Relaxed structures: P63/mmc TaS2(0001) on P21/c Ba3As14(011)

12 cells of TaS2(0001) on 1 of Ba3As14(011), with [11-20] along [100]; the film is strained by +3.5% and −1.6% in the plane and −0.7% along its normal. The learned potential PET-MAD placed the film on the substrate, for up to three pairs of terminations. DFT then relaxed up to 6 Å on each side of the interface, with the rest of the substrate held and the rest of the film rigid, and the same atoms of each slab alone.

The interface (84 As, 18 Ba, 48 S and 24 Ta atoms), relaxed in r2SCAN+rVV10:
174
Lattice="6.8782 0 0 -0.0321 16.9861 0 0 0 50.4" pbc="T T F"
As 0.935 2.496 6.709
As 6.225 3.963 7.613
Ba 5.627 0.561 8.404
As 2.517 2.473 8.53
As 2.819 4.842 9.019
As 0.55 5.484 9.14
As 4.036 14.015 9.309
As 6.305 14.516 9.825
As 6.264 3.521 10.14
As 2.713 15.902 10.223
As 1.05 1.833 10.396
Ba 4.675 7.217 10.477
As 2.138 9.656 10.663
As 4.324 0.286 11.38
As 2.906 13.703 11.471
As 0.784 8.171 12.031
Ba 0.035 12.002 11.994
As 5.963 15.636 11.984
Ba 3.437 3.44 12.064
As 3.747 10.268 12.316
As 2.487 6.639 12.799
As 4.502 14.097 13.197
As 0.342 3.552 13.657
As 5.644 5.343 13.711
Ba 2.04 16.484 13.742
As 4.06 8.203 13.762
As 0.395 9.339 14.135
As 6.089 1.526 14.507
As 2.634 10.098 14.566
As 0.81 13.596 14.851
As 3.85 2.163 15.104
As 4.247 4.534 15.548
Ba 1.287 6.468 15.812
As 6.145 15.043 16.008
As 0.637 2.857 16.078
Ba 5.495 11.432 16.274
As 2.536 13.365 16.538
As 2.932 15.737 16.982
As 5.972 4.304 17.236
As 4.148 7.801 17.521
As 0.693 16.374 17.579
As 6.387 8.561 17.951
Ba 4.742 1.416 18.344
As 2.722 9.697 18.324
As 1.138 12.557 18.375
As 6.44 14.348 18.429
As 2.221 3.756 18.793
As 4.265 11.233 19.361
As 3.017 7.592 19.708
As 0.823 2.243 20.111
Ba 6.846 5.967 20.097
As 5.991 9.69 20.083
Ba 3.391 14.46 20.097
As 3.797 4.341 20.487
As 2.549 0.7 20.834
As 4.593 8.177 21.402
As 0.342 14.571 21.765
As 5.644 16.363 21.82
As 4.092 2.236 21.87
Ba 2.072 10.517 21.851
As 0.427 3.373 22.244
As 6.089 12.545 22.616
As 2.666 4.132 22.674
As 0.842 7.629 22.959
As 3.85 13.182 23.212
As 4.247 15.554 23.657
Ba 1.319 0.501 23.92
As 6.177 9.076 24.117
As 0.637 13.877 24.187
Ba 5.527 5.465 24.383
As 2.567 7.399 24.647
As 2.964 9.771 25.091
As 5.972 15.323 25.344
As 4.18 1.835 25.629
As 0.725 10.407 25.688
As 6.419 2.594 26.06
As 2.754 3.731 26.433
As 1.17 6.59 26.483
As 6.472 8.382 26.538
Ba 4.742 12.435 26.452
As 2.228 14.817 26.882
As 4.285 5.3 27.422
As 3.112 1.669 27.89
As 6.038 3.78 28.139
Ba 3.386 8.525 28.103
Ba 6.802 16.945 28.199
As 0.804 13.367 28.256
As 3.819 15.378 28.562
As 2.509 11.786 28.917
As 4.726 2.291 29.535
As 0.344 8.507 29.622
As 5.664 10.361 29.734
Ba 2.13 4.564 29.843
As 4.124 13.276 29.894
As 0.487 14.561 30.355
As 6.12 6.53 30.569
As 2.748 15.249 30.771
As 3.877 7.066 31.138
As 4.049 9.426 31.387
As 0.656 7.901 32.028
Ba 1.816 12.126 32.201
As 6.067 9.781 32.599
S 0.374 0.598 34.474
S 3.796 0.604 34.495
S 2.086 3.51 34.526
S 5.517 3.464 34.507
S 3.795 6.353 34.635
S 2.05 14.699 34.564
S 5.496 14.735 34.565
S 0.361 6.338 34.652
S 2.065 9.162 34.714
S 3.804 11.927 34.694
S 0.304 11.957 34.792
S 5.555 9.153 34.852
Ta 2.065 1.529 36.022
Ta 5.546 1.537 36.027
Ta 0.321 4.38 36.105
Ta 3.845 4.405 36.098
Ta 0.316 15.709 36.079
Ta 3.791 15.689 36.078
Ta 2.096 7.222 36.229
Ta 2.086 12.885 36.249
Ta 5.5 7.118 36.252
Ta 3.714 10.079 36.306
Ta 5.466 12.933 36.262
Ta 0.442 10.077 36.363
S 0.378 0.654 37.58
S 3.794 0.661 37.56
S 2.089 3.448 37.571
S 5.515 3.4 37.611
S 2.054 14.856 37.648
S 0.379 6.234 37.728
S 3.782 6.235 37.747
S 5.495 14.89 37.679
S 2.091 9.075 37.844
S 5.513 9.098 37.753
S 0.327 12.028 37.809
S 3.791 11.988 37.801
S 0.364 2.583 40.689
S 3.803 2.583 40.689
S 2.078 5.414 40.689
S 5.518 5.414 40.689
S 0.354 8.245 40.689
S 3.793 8.245 40.689
S 2.068 11.076 40.689
S 5.507 11.076 40.689
S 0.343 13.907 40.689
S 3.782 13.907 40.689
S 2.057 16.738 40.689
S 5.496 16.738 40.689
Ta 2.086 1.659 42.223
Ta 5.525 1.659 42.223
Ta 0.361 4.49 42.223
Ta 3.8 4.49 42.223
Ta 2.075 7.321 42.223
Ta 5.514 7.321 42.223
Ta 0.35 10.152 42.223
Ta 3.789 10.152 42.223
Ta 2.065 12.984 42.223
Ta 5.504 12.984 42.223
Ta 0.34 15.815 42.223
Ta 3.779 15.815 42.223
S 0.369 2.587 43.773
S 3.808 2.587 43.773
S 2.083 5.418 43.773
S 5.522 5.418 43.773
S 0.358 8.249 43.773
S 3.797 8.249 43.773
S 2.072 11.08 43.773
S 5.512 11.08 43.773
S 0.348 13.911 43.773
S 3.787 13.911 43.773
S 2.062 16.742 43.773
S 5.501 16.742 43.773

The slab of P21/c Ba3As14(011) alone (84 As and 18 Ba atoms), relaxed in r2SCAN+rVV10:
102
Lattice="6.8782 0 0 -0.0321 16.9861 0 0 0 40.32" pbc="T T F"
As 0.935 2.496 6.772
As 6.225 3.963 7.675
Ba 5.627 0.561 8.466
As 2.517 2.473 8.593
As 2.819 4.842 9.082
As 0.55 5.484 9.203
As 4.036 14.015 9.371
As 6.305 14.516 9.887
As 6.264 3.521 10.203
As 2.713 15.902 10.285
As 1.05 1.833 10.459
Ba 4.675 7.217 10.54
As 2.138 9.656 10.725
As 4.324 0.286 11.442
As 2.906 13.703 11.534
As 5.963 15.636 12.046
Ba 3.437 3.44 12.127
As 0.784 8.171 12.094
Ba 0.035 12.002 12.057
As 3.747 10.268 12.378
As 2.487 6.639 12.861
As 4.502 14.097 13.26
As 0.342 3.552 13.719
As 5.644 5.343 13.774
As 4.06 8.203 13.824
Ba 2.04 16.484 13.805
As 0.395 9.339 14.198
As 6.089 1.526 14.57
As 2.634 10.098 14.628
As 0.81 13.596 14.913
As 3.85 2.163 15.166
As 4.247 4.534 15.611
Ba 1.287 6.468 15.874
As 0.637 2.857 16.141
As 6.145 15.043 16.071
Ba 5.495 11.432 16.337
As 2.536 13.365 16.601
As 2.932 15.737 17.045
As 5.972 4.304 17.298
As 4.148 7.801 17.583
As 0.693 16.374 17.642
As 6.387 8.561 18.014
Ba 4.742 1.416 18.406
As 2.722 9.697 18.387
As 1.138 12.557 18.437
As 6.44 14.348 18.492
As 2.221 3.756 18.855
As 4.265 11.233 19.424
As 3.017 7.592 19.77
As 5.991 9.69 20.146
As 0.823 2.243 20.174
Ba 6.846 5.967 20.16
Ba 3.391 14.46 20.16
As 3.797 4.341 20.55
As 2.549 0.7 20.896
As 4.593 8.177 21.464
As 0.342 14.571 21.828
As 4.092 2.236 21.933
Ba 2.072 10.517 21.913
As 5.644 16.363 21.883
As 0.427 3.373 22.306
As 2.666 4.132 22.737
As 6.089 12.545 22.678
As 0.842 7.629 23.022
As 3.85 13.182 23.275
As 4.247 15.554 23.719
Ba 1.319 0.501 23.983
As 6.177 9.076 24.179
As 0.637 13.877 24.249
Ba 5.527 5.465 24.445
As 2.567 7.399 24.709
As 2.964 9.771 25.154
As 5.972 15.323 25.407
As 4.18 1.835 25.692
As 0.725 10.407 25.75
As 6.419 2.594 26.122
As 2.754 3.731 26.495
As 1.17 6.59 26.546
Ba 4.742 12.435 26.515
As 6.472 8.382 26.6
As 2.259 14.817 27.051
As 4.308 5.31 27.441
As 3.089 1.682 27.951
As 6.027 3.789 28.206
Ba 3.377 8.511 28.242
As 0.803 13.275 28.269
Ba 6.747 16.906 28.282
As 3.823 15.236 28.805
As 2.497 11.653 28.881
As 4.694 2.316 29.596
Ba 2.118 4.778 29.792
As 5.756 10.109 29.861
As 4.064 13.046 30.031
As 0.517 8.383 30.11
As 0.432 14.366 30.405
As 2.681 14.935 30.964
As 6.212 6.439 31.104
As 3.947 7.091 31.316
As 4.286 9.466 31.724
Ba 1.167 11.362 31.85
As 0.582 7.951 32.633
As 5.846 9.401 33.551

The strained slab of P63/mmc TaS2(0001) alone (48 S and 24 Ta atoms), relaxed in r2SCAN+rVV10:
72
Lattice="6.8782 0 0 -0.0321 16.9861 0 0 0 22.4" pbc="T T F"
S 0.363 0.628 6.626
S 3.803 0.628 6.625
S 2.078 3.459 6.625
S 5.517 3.459 6.625
S 0.353 6.29 6.625
S 3.792 6.29 6.625
S 2.067 9.121 6.625
S 5.506 9.121 6.626
S 0.342 11.952 6.626
S 3.781 11.952 6.626
S 2.056 14.783 6.626
S 5.495 14.783 6.626
Ta 2.081 1.542 8.172
Ta 5.52 1.542 8.172
Ta 0.356 4.373 8.172
Ta 3.796 4.373 8.172
Ta 2.07 7.204 8.172
Ta 5.509 7.203 8.172
Ta 0.346 10.035 8.172
Ta 3.784 10.035 8.172
Ta 2.059 12.866 8.172
Ta 5.499 12.866 8.172
Ta 0.335 15.697 8.172
Ta 3.774 15.698 8.172
S 0.363 0.631 9.71
S 3.802 0.631 9.711
S 2.077 3.462 9.71
S 5.516 3.462 9.711
S 0.352 6.293 9.711
S 3.791 6.293 9.711
S 2.066 9.123 9.711
S 5.505 9.124 9.71
S 0.341 11.955 9.711
S 3.78 11.955 9.71
S 2.055 14.786 9.711
S 5.495 14.786 9.711
S 0.359 2.639 12.668
S 3.798 2.639 12.668
S 2.073 5.47 12.668
S 5.512 5.47 12.668
S 0.348 8.301 12.668
S 3.787 8.301 12.668
S 2.062 11.132 12.668
S 5.501 11.132 12.668
S 0.337 13.963 12.668
S 3.776 13.963 12.668
S 2.052 16.794 12.668
S 5.491 16.794 12.668
Ta 2.08 1.716 14.202
Ta 5.519 1.716 14.202
Ta 0.355 4.547 14.202
Ta 3.794 4.547 14.202
Ta 2.07 7.378 14.202
Ta 5.509 7.378 14.202
Ta 0.345 10.209 14.202
Ta 3.784 10.209 14.202
Ta 2.059 13.04 14.202
Ta 5.498 13.04 14.202
Ta 0.334 15.871 14.202
Ta 3.773 15.871 14.202
S 0.363 2.643 15.752
S 3.803 2.643 15.752
S 2.078 5.474 15.752
S 5.517 5.474 15.752
S 0.353 8.306 15.752
S 3.792 8.306 15.752
S 2.067 11.137 15.752
S 5.506 11.137 15.752
S 0.342 13.968 15.752
S 3.781 13.968 15.752
S 2.056 16.799 15.752
S 5.495 16.799 15.752
